Relaxed structures from a DFT study of these cases:
- bulk polar (Pca21) HfO2; stress-free
- bulk rock-salt TaC; stress-free
- a shorted capacitor of polar (Pca21) HfO2 (001) between Ta-ended TaC(111) electrodes; 8 cation planes thick, rock-salt TaC strained to fit the film, abrupt single-domain model

They can include metastable forms, forms that only their symmetry keeps from distorting, and reference structures, such as a clean host or a free molecule. Many lattices were held, and may come from another functional. Learned potentials proposed many of the starting structures, and made any amorphous part.

A periodic stack of film and electrode (30 C, 48 Hf, 96 O and 40 Ta atoms), relaxed in r2SCAN+rVV10 with its third lattice vector free:
214
Lattice="5.2214 0 0 0 15.0354 0 2.5139 -0.5033 30.9011" pbc="T T T"
Hf 4.999 9.958 0.084
Hf 2.389 12.574 0.088
O 0.824 1.541 0.721
O 3.435 5.956 0.722
O 3.464 0.962 0.774
O 0.853 6.537 0.769
O 3.323 10.919 0.773
O 0.713 11.61 0.774
O 4.029 3.546 1.064
O 1.419 3.949 1.066
O 1.365 8.998 1.078
O 3.975 13.533 1.08
O 3.978 8.497 1.174
O 1.367 14.034 1.177
Hf 5.373 2.565 2.436
Hf 2.763 4.932 2.436
Hf 5.387 7.554 2.475
Hf 2.741 9.906 2.509
Hf 5.351 12.623 2.51
Hf 2.777 14.977 2.476
O 4.528 0.896 3.197
O 1.9 1.604 3.172
O 4.512 5.892 3.172
O 1.917 6.6 3.196
O 4.501 10.9 3.167
O 1.891 11.631 3.166
O 3.799 3.547 3.656
O 1.188 3.95 3.658
O 3.813 8.547 3.718
O 1.194 8.954 3.685
O 3.805 13.577 3.685
O 1.203 13.984 3.718
Hf 2.422 2.59 4.98
Hf 5.032 4.908 4.98
Hf 2.422 7.583 5.01
Hf 5.022 9.92 4.998
Hf 2.413 12.611 4.998
Hf 5.035 14.95 5.009
O 3.266 10.888 5.647
O 0.655 11.643 5.646
O 3.269 0.875 5.654
O 0.671 1.62 5.662
O 3.279 5.877 5.659
O 0.656 6.624 5.654
O 3.973 3.532 6.214
O 1.363 3.966 6.215
O 3.967 8.547 6.241
O 1.354 8.974 6.226
O 3.967 13.559 6.224
O 1.359 13.985 6.239
Hf 2.766 -0.095 7.508
Hf 5.381 2.592 7.505
Hf 2.768 4.912 7.506
Hf 5.375 7.593 7.512
Hf 2.764 9.919 7.51
Hf 5.375 12.609 7.507
O 4.535 0.864 8.147
O 1.924 6.64 8.143
O 1.92 11.647 8.148
O 1.919 1.625 8.159
O 4.531 5.869 8.151
O 4.529 10.884 8.15
O 3.833 3.532 8.746
O 1.221 3.968 8.749
O 3.833 13.561 8.745
O 1.222 13.986 8.75
O 3.829 8.545 8.757
O 1.221 8.975 8.751
Hf 5.036 -0.095 10.014
Hf 2.417 2.595 10.021
Hf 5.019 4.913 10.024
Hf 2.41 7.596 10.026
Hf 5.028 9.917 10.021
Hf 2.424 12.609 10.014
O 3.262 0.859 10.646
O 3.24 5.855 10.634
O 5.85 6.655 10.632
O 5.873 11.654 10.645
O 5.874 1.633 10.659
O 3.263 10.879 10.655
O 3.949 3.529 11.275
O 1.342 3.971 11.27
O 3.954 8.542 11.271
O 1.34 8.982 11.274
O 3.97 13.559 11.26
O 1.359 13.99 11.26
Hf 2.776 -0.09 12.514
Hf 5.386 2.606 12.532
Hf 2.758 4.923 12.538
Hf 5.368 7.586 12.536
Hf 2.776 9.908 12.529
Hf 5.388 12.606 12.513
O 4.559 0.849 13.133
O 4.557 5.819 13.087
O 1.948 6.691 13.085
O 4.555 10.874 13.149
O 1.953 11.668 13.129
O 1.941 1.64 13.154
O 3.844 3.514 13.803
O 1.225 3.981 13.796
O 3.837 8.533 13.791
O 1.236 8.998 13.798
O 3.862 13.564 13.777
O 1.249 13.988 13.776
Hf 5.058 -0.07 14.996
Hf 2.404 2.611 15.048
Hf 4.955 4.902 15.045
Hf 2.346 7.605 15.039
Hf 5.019 9.9 15.039
Hf 2.452 12.593 14.991
O 3.159 5.824 15.484
O 5.77 6.686 15.476
O 3.302 0.88 15.635
O 5.876 1.649 15.625
O 3.272 10.87 15.616
O 5.919 11.634 15.627
O 6.473 4 16.313
O 3.867 8.511 16.301
O 3.989 13.571 16.325
O 1.379 13.989 16.311
O 3.84 3.499 16.414
O 6.455 9.008 16.407
Hf 2.834 -0.099 17.485
Hf 2.635 4.979 17.526
Hf 5.241 7.522 17.515
Hf 5.461 12.616 17.464
Hf 5.443 2.688 17.586
Hf 2.842 9.831 17.565
O 4.489 5.676 17.9
O 1.87 6.82 17.899
O 1.591 1.297 18.085
O 4.211 11.226 18.069
O 4.246 1.155 18.419
O 1.643 11.359 18.398
Ta 4.292 5.504 20.065
Ta 1.689 6.99 20.051
Ta 4.251 11.536 20.144
Ta 6.841 13.026 20.118
Ta 4.224 14.567 20.133
Ta 6.844 1.004 20.172
Ta 4.201 2.457 20.234
Ta 6.845 3.988 20.208
Ta 4.252 8.521 20.177
Ta 6.828 10.069 20.196
C 5.126 1.002 21.411
C 2.473 2.491 21.42
C 5.094 4 21.404
C 2.538 5.505 21.377
C 5.151 6.993 21.359
C 2.493 8.506 21.358
C 5.094 10.033 21.361
C 2.528 11.533 21.361
C 5.115 13.045 21.384
C 2.499 14.534 21.405
Ta 3.373 1.004 22.739
Ta 3.38 4.002 22.727
Ta 5.996 5.514 22.69
Ta 3.387 7.005 22.667
Ta 5.996 8.518 22.675
Ta 3.383 10.019 22.69
Ta 5.99 11.519 22.687
Ta 3.374 13.02 22.687
Ta 5.981 14.537 22.708
Ta 5.987 2.503 22.754
C 6.87 6.997 24.043
C 4.254 8.495 24.038
C 6.866 10.01 24.037
C 4.255 11.534 24.037
C 6.844 1.001 24.097
C 4.232 2.503 24.11
C 6.846 4.009 24.099
C 4.251 5.506 24.065
C 6.864 13.045 24.054
C 4.244 14.54 24.069
Ta 5.12 10.007 25.322
Ta 2.508 11.527 25.328
Ta 2.515 5.475 25.435
Ta 5.136 6.979 25.398
Ta 2.51 8.485 25.361
Ta 5.121 13.049 25.378
Ta 2.521 14.567 25.415
Ta 5.114 1.025 25.455
Ta 2.483 2.517 25.483
Ta 5.096 3.99 25.48
C 3.372 10.021 26.647
C 3.384 7.036 26.713
C 6.001 8.519 26.691
C 5.984 11.513 26.653
C 3.388 13.018 26.701
C 5.989 14.502 26.725
C 3.375 0.977 26.81
C 5.989 2.48 26.828
C 3.375 4.033 26.823
C 5.989 5.533 26.789
Ta 6.843 10.033 27.927
Ta 4.23 11.498 27.932
Ta 6.83 0.879 28.034
Ta 4.249 2.49 27.993
Ta 6.86 4.033 27.997
Ta 4.222 5.622 28.03
Ta 6.868 7.075 28.03
Ta 4.258 8.565 27.954
Ta 6.863 12.967 27.959
Ta 4.25 14.46 28.049
O 3.344 10.003 29.285
O 5.956 11.523 29.29
O 3.43 7.273 29.386
O 6.032 14.263 29.392
O 6.081 8.575 29.474
O 3.47 12.945 29.48
Hf 4.987 7.013 30.819
Hf 7.596 14.512 30.821
Hf 4.989 2.031 30.879
Hf 7.601 4.459 30.879
